Relaxed surfaces of Mg3Ni7As4 (C2/m)

Miller indices refer to the conventional cell with roughly a = 14.3 Å, b = 3.8 Å, c = 8.7 Å, beta = 123.8°. A slab's termination, or an adsorbate's site, needn't be the most stable one. Unless it was free, the lattice is the bulk crystal's, which may come from another functional.

A (100) slab (8 As, 6 Mg and 14 Ni atoms), relaxed in r2SCAN:
28
Lattice="3.7598 0 0 0 8.7218 0 0 0 24.6518" pbc="T T F"
As 0 3.509 7.153
Mg 0 0.492 7.524
Ni 0 5.776 7.598
Ni 1.88 2.404 7.79
As 1.88 7.159 7.961
Mg 1.88 4.707 9.236
Ni 0 2.328 9.329
Ni 1.88 0.338 9.393
Ni 0 7.247 9.572
As 1.88 2.327 10.668
As 0 5.712 11.321
Mg 0 0.417 11.366
Ni 1.88 7.118 11.368
Ni 0 3.422 11.668
Ni 1.88 2.067 12.984
Mg 1.88 5.072 13.286
Ni 0 7.093 13.284
As 1.88 8.499 13.331
As 0 3.162 13.984
Ni 1.88 6.964 15.08
Ni 1.88 3.161 15.323
Ni 0 5.151 15.258
Mg 0 0.782 15.415
As 0 7.051 16.691
Ni 0 3.085 16.861
Mg 1.88 4.997 17.128
Ni 1.88 8.434 17.053
As 1.88 1.98 17.498

A (20-1) slab (8 As, 6 Mg and 14 Ni atoms), relaxed in r2SCAN with the first 10 atoms held:
28
Lattice="3.7598 0 0 1.8799 7.5337 0 0 0 26.706" pbc="T T F"
Ni 1.88 4.792 11.144
As 1.88 2.592 11.843
Ni 3.76 1.167 12.069
Mg 3.76 6.276 12.351
Ni 3.76 3.678 12.764
Ni 1.88 5.064 13.942
As 1.88 7.452 14.036
Mg 1.88 2.05 14.535
As 3.76 4.181 15.034
Ni 3.76 6.569 15.128
As 3.76 5.525 7.223
Ni 3.76 3.205 7.45
Mg 3.76 0.016 7.807
As 1.88 2.086 8.039
Ni 1.88 4.611 8.295
Ni 3.76 5.873 9.558
Mg 3.76 3.262 9.945
Ni 1.88 0.937 10.153
As 1.88 7.004 10.443
Ni 3.76 0.352 16.323
Mg 1.88 5.27 16.734
Ni 3.76 2.947 16.991
As 1.88 1.489 17.209
Ni 3.76 6.85 17.986
Ni 1.88 3.281 18.644
As 3.76 4.55 18.976
Mg 3.76 0.883 19.129
Ni 1.88 5.787 19.172

A (112) slab (20 As, 15 Mg and 35 Ni atoms), relaxed in r2SCAN:
70
Lattice="7.3302 0 0 2.813 11.1669 0 0 0 24.9872" pbc="T T F"
As 1.338 4.063 7.077
As 4.887 5.223 7.077
Ni 1.793 1.898 7.633
Mg 2.516 6.5 7.595
Ni 7.034 5.603 7.752
Mg 5.665 10.039 7.877
Mg 6.327 2.891 7.954
Ni 5.242 7.318 7.978
Ni 7.815 8.377 7.99
As 0.357 0.227 8.086
Ni 2.875 9.128 8.057
Ni 8.295 10.759 8.208
As 3.989 1.396 8.254
Ni 3.42 3.763 8.251
Ni 1.152 4.479 9.464
As 7.755 6.791 9.578
As 3.877 7.904 9.684
Mg 5.346 5.404 9.923
Ni 6.103 8.572 9.996
Ni 4.107 10.211 10.149
Ni 6.701 0.812 10.194
Mg 1.978 1.702 10.208
Ni 6.797 11.143 10.161
Ni 4.694 2.51 10.294
Mg 8.824 9.299 10.259
As 6.934 3.125 10.623
As 3.096 4.19 10.676
Ni 2.405 6.468 10.782
Ni 7.472 7.344 11.848
As 6.731 9.644 11.945
As 2.928 10.739 12.107
Ni 2.342 0.189 12.296
Mg 5.034 0.969 12.414
Ni 7.688 1.855 12.462
Ni 3.031 2.74 12.494
Ni 5.704 3.626 12.525
Mg 4.438 8.324 12.494
Mg 8.359 4.512 12.574
Ni 3.72 5.291 12.692
As 5.947 5.908 12.88
As 2.145 7.004 13.042
Ni 8.733 9.303 13.139
Ni 6.471 10.18 14.206
As 2.966 1.29 14.311
As 6.458 2.356 14.365
Ni 1.368 2.971 14.694
Mg 7.381 7.349 14.728
Mg 4.084 3.779 14.779
Ni 6.691 4.669 14.793
Ni 2.078 5.505 14.826
Ni 4.769 6.437 14.838
Ni 2.772 8.075 14.991
Mg 0.716 0.077 15.064
As 4.998 8.744 15.304
As 8.45 9.856 15.409
Ni 4.91 1.002 15.523
Ni 2.642 1.718 16.736
As 2.073 4.084 16.733
Ni 7.91 5.889 16.779
As 5.705 5.254 16.901
Ni 6 7.519 16.931
Mg 7.065 2.59 17.033
Ni 8.39 8.27 16.997
Ni 3.633 9.33 17.009
Mg 3.21 6.608 17.11
Ni 9.172 11.045 17.236
Ni 4.269 3.583 17.354
Mg 6.36 10.148 17.392
As 1.175 0.258 17.91
As 4.725 1.418 17.91

A (001) slab (16 As, 12 Mg and 28 Ni atoms), relaxed in r2SCAN with the first 22 atoms held:
56
Lattice="7.3302 0 0 1.9284 7.268 0 0 0 28.743" pbc="T T F"
As 4.991 0.621 11.776
As 5.956 4.255 11.776
Ni 3.011 1.146 12.943
Ni 3.975 4.78 12.943
Mg 0 0 13.074
Mg 0.964 3.634 13.074
Ni 5.284 2.488 13.205
Ni 6.248 6.122 13.205
As 3.303 3.013 14.372
As 4.267 6.647 14.372
As 6.754 2.098 14.97
As 7.719 5.732 14.97
Ni 1.665 1.503 15.145
Ni 2.63 5.137 15.145
Mg 4.384 0.782 15.608
Mg 5.349 4.416 15.608
Ni 7.036 0.078 16.131
Ni 8 3.712 16.131
Ni 3.335 3.005 16.68
Ni 4.299 6.639 16.68
Ni 6 2.298 17.228
Ni 6.964 5.932 17.228
As 4.389 0.783 7.268
As 2.136 3.389 7.7
As 3.072 6.903 7.741
Ni 4.32 2.851 8.257
Mg 7.85 5.684 8.342
Ni 5.231 6.291 8.269
Mg 6.912 2.068 8.358
Ni 2.319 1.34 8.815
Ni 3.257 4.965 9.005
Ni 4.969 0.63 9.488
Ni 5.854 4.28 9.476
Ni 1.222 3.562 9.916
Ni 2.218 7.193 9.97
Mg 3.855 2.856 10.693
Mg 4.816 6.513 10.701
Ni 6.627 2.136 11.014
Ni 7.571 5.768 10.993
As 1.511 1.554 11.134
As 2.448 5.173 11.187
Mg 2.297 5.242 17.703
Mg 1.337 1.58 17.767
Ni 4.006 0.937 18.183
Ni 4.966 4.484 18.165
As 6.218 0.247 18.359
As 7.208 3.967 18.375
As 3.443 3.006 19.114
As 4.522 6.573 19.064
Ni 0.424 0.131 20.028
Ni 3.174 5.038 20.043
Mg 5.906 2.29 20.1
Ni 1.243 3.316 20.081
Ni 2.542 1.256 20.258
Mg 8.013 5.67 20.576
As 0.714 1.726 21.632
